Relaxed structures: Fm-3m LaSb(100) on P63/mmc Mg(0001)

6 cells of LaSb(100) on 15 of Mg(0001), with [01-1] along [11-20]; the film is strained by +1.9% and −1.9% in the plane and +0.2% along its normal. The learned potential PET-MAD placed the film on the substrate, for up to three pairs of terminations. DFT then relaxed up to 6 Å on each side of the interface, with the rest of the substrate held and the rest of the film rigid, and the same atoms of each slab alone.

The interface (24 La, 75 Mg and 24 Sb atoms), relaxed in r2SCAN+rVV10:
123
Lattice="-9.4253 0 0 4.7126 -13.6042 0 0 0 38.4" pbc="T T F"
Mg -3.142 -12.697 7.638
Mg 0 -12.697 7.638
Mg 3.142 -12.697 7.638
Mg -4.713 -9.976 7.638
Mg -1.571 -9.976 7.638
Mg 1.571 -9.976 7.638
Mg -6.283 -7.255 7.638
Mg -3.142 -7.255 7.638
Mg 0 -7.255 7.638
Mg -4.712 -4.534 7.638
Mg -1.571 -4.534 7.638
Mg 1.571 -4.534 7.638
Mg -6.283 -1.814 7.638
Mg -3.142 -1.814 7.638
Mg 0 -1.814 7.638
Mg -4.711 -11.791 10.254
Mg -1.57 -11.791 10.254
Mg 1.572 -11.791 10.254
Mg -6.282 -9.07 10.254
Mg -3.14 -9.07 10.254
Mg 0.001 -9.07 10.254
Mg -4.711 -6.35 10.254
Mg -1.57 -6.35 10.254
Mg 1.572 -6.35 10.254
Mg -6.282 -3.629 10.254
Mg -3.14 -3.629 10.254
Mg 0.001 -3.629 10.254
Mg -7.853 -0.908 10.254
Mg -4.711 -0.908 10.254
Mg -1.57 -0.908 10.254
Mg -3.142 -12.697 12.851
Mg 0 -12.697 12.851
Mg 3.142 -12.697 12.851
Mg -4.713 -9.976 12.851
Mg -1.571 -9.976 12.851
Mg 1.571 -9.976 12.851
Mg -6.284 -7.256 12.851
Mg -3.142 -7.256 12.851
Mg 0 -7.256 12.851
Mg -4.713 -4.535 12.851
Mg -1.571 -4.535 12.851
Mg 1.571 -4.535 12.851
Mg -6.284 -1.814 12.851
Mg -3.142 -1.814 12.851
Mg 0 -1.814 12.851
Mg -4.695 -11.781 15.431
Mg -1.589 -11.779 15.431
Mg 1.567 -11.772 15.421
Mg 0.006 -9.107 15.433
Mg 3.135 -9.111 15.425
Mg -4.688 -6.332 15.417
Mg -1.6 -6.333 15.423
Mg 1.569 -6.318 15.386
Mg -6.29 -3.645 15.447
Mg -4.702 -0.917 15.437
Mg -1.586 -0.922 15.444
Mg -3.147 -3.615 15.537
Mg 0.007 -3.645 15.461
Mg -7.856 -0.88 15.481
Mg -3.142 -9.05 15.559
Mg -6.292 -7.26 17.761
Mg -0.006 -7.256 17.774
Mg 0.002 -12.69 17.89
Mg 3.128 -12.687 17.879
Mg -6.288 -1.798 17.935
Mg -0.006 -1.793 17.954
Mg -4.757 -9.95 18.123
Mg -1.542 -9.945 18.123
Mg -4.751 -4.563 18.11
Mg -1.553 -4.559 18.116
Mg -3.147 -12.651 18.186
Mg -3.152 -7.253 18.212
Mg -3.148 -1.831 18.224
Mg 1.565 -9.97 18.273
Mg 1.564 -4.543 18.276
Sb -3.167 -9.575 20.788
Sb -3.169 -5.079 20.793
Sb -7.885 -0.542 20.809
Sb -3.17 -0.517 20.915
La -0.809 -11.86 21.141
La 3.893 -11.858 21.134
Sb 1.541 -9.609 21.124
La -5.572 -7.325 21.087
La -0.769 -7.323 21.094
Sb 1.542 -5.036 21.112
La -5.521 -2.794 21.156
La -0.818 -2.792 21.16
Sb -0.826 -11.863 24.307
Sb 3.91 -11.863 24.304
La -3.171 -9.589 24.264
La 1.542 -9.594 24.318
Sb -5.513 -7.326 24.285
Sb -0.828 -7.326 24.288
La -3.17 -5.066 24.265
La 1.542 -5.058 24.316
Sb -5.52 -2.787 24.314
Sb -0.82 -2.788 24.317
La -7.884 -0.52 24.272
La -3.169 -0.524 24.278
Sb -3.175 -9.595 27.532
Sb 1.537 -9.595 27.532
Sb -3.175 -5.06 27.532
Sb 1.537 -5.06 27.532
Sb -7.888 -0.525 27.532
Sb -3.175 -0.525 27.532
La -0.81 -11.86 27.564
La 3.903 -11.86 27.564
La -5.522 -7.325 27.564
La -0.81 -7.325 27.564
La -5.522 -2.79 27.564
La -0.81 -2.79 27.564
La -3.171 -9.586 30.693
La 1.542 -9.586 30.693
La -3.171 -5.051 30.693
La 1.542 -5.051 30.693
La -7.883 -0.516 30.693
La -3.17 -0.516 30.693
Sb -0.818 -11.857 30.852
Sb 3.895 -11.857 30.852
Sb -5.53 -7.322 30.852
Sb -0.818 -7.322 30.852
Sb -5.53 -2.787 30.852
Sb -0.818 -2.787 30.852

The strained slab of Fm-3m LaSb(100) alone (24 La and 24 Sb atoms), relaxed in r2SCAN+rVV10:
48
Lattice="-9.4253 0 0 4.7126 -13.6042 0 0 0 23.04" pbc="T T F"
Sb -3.174 -9.589 6.587
Sb 1.538 -9.589 6.587
Sb -3.174 -5.054 6.587
Sb 1.538 -5.055 6.587
Sb -7.887 -0.52 6.587
Sb -3.174 -0.52 6.587
La -0.817 -11.857 6.716
La 3.896 -11.857 6.715
La -5.529 -7.322 6.715
La -0.817 -7.322 6.715
La -5.529 -2.787 6.716
La -0.817 -2.787 6.715
Sb -0.816 -11.862 9.902
Sb 3.897 -11.862 9.902
La -3.171 -9.595 9.863
La 1.541 -9.595 9.863
Sb -5.529 -7.327 9.902
Sb -0.816 -7.327 9.902
La -3.171 -5.06 9.863
La 1.541 -5.06 9.863
Sb -5.529 -2.793 9.902
Sb -0.816 -2.793 9.902
La -7.884 -0.525 9.864
La -3.171 -0.525 9.863
Sb -3.174 -9.605 13.132
Sb 1.539 -9.605 13.132
Sb -3.174 -5.07 13.132
Sb 1.539 -5.07 13.132
Sb -7.886 -0.536 13.132
Sb -3.174 -0.536 13.132
La -0.808 -11.87 13.163
La 3.905 -11.87 13.163
La -5.521 -7.335 13.163
La -0.808 -7.335 13.163
La -5.521 -2.8 13.163
La -0.808 -2.8 13.163
La -3.169 -9.596 16.292
La 1.544 -9.596 16.292
La -3.169 -5.061 16.292
La 1.544 -5.061 16.292
La -7.881 -0.526 16.292
La -3.169 -0.526 16.292
Sb -0.816 -11.867 16.451
Sb 3.896 -11.867 16.451
Sb -5.529 -7.332 16.451
Sb -0.816 -7.332 16.451
Sb -5.529 -2.797 16.451
Sb -0.816 -2.797 16.451
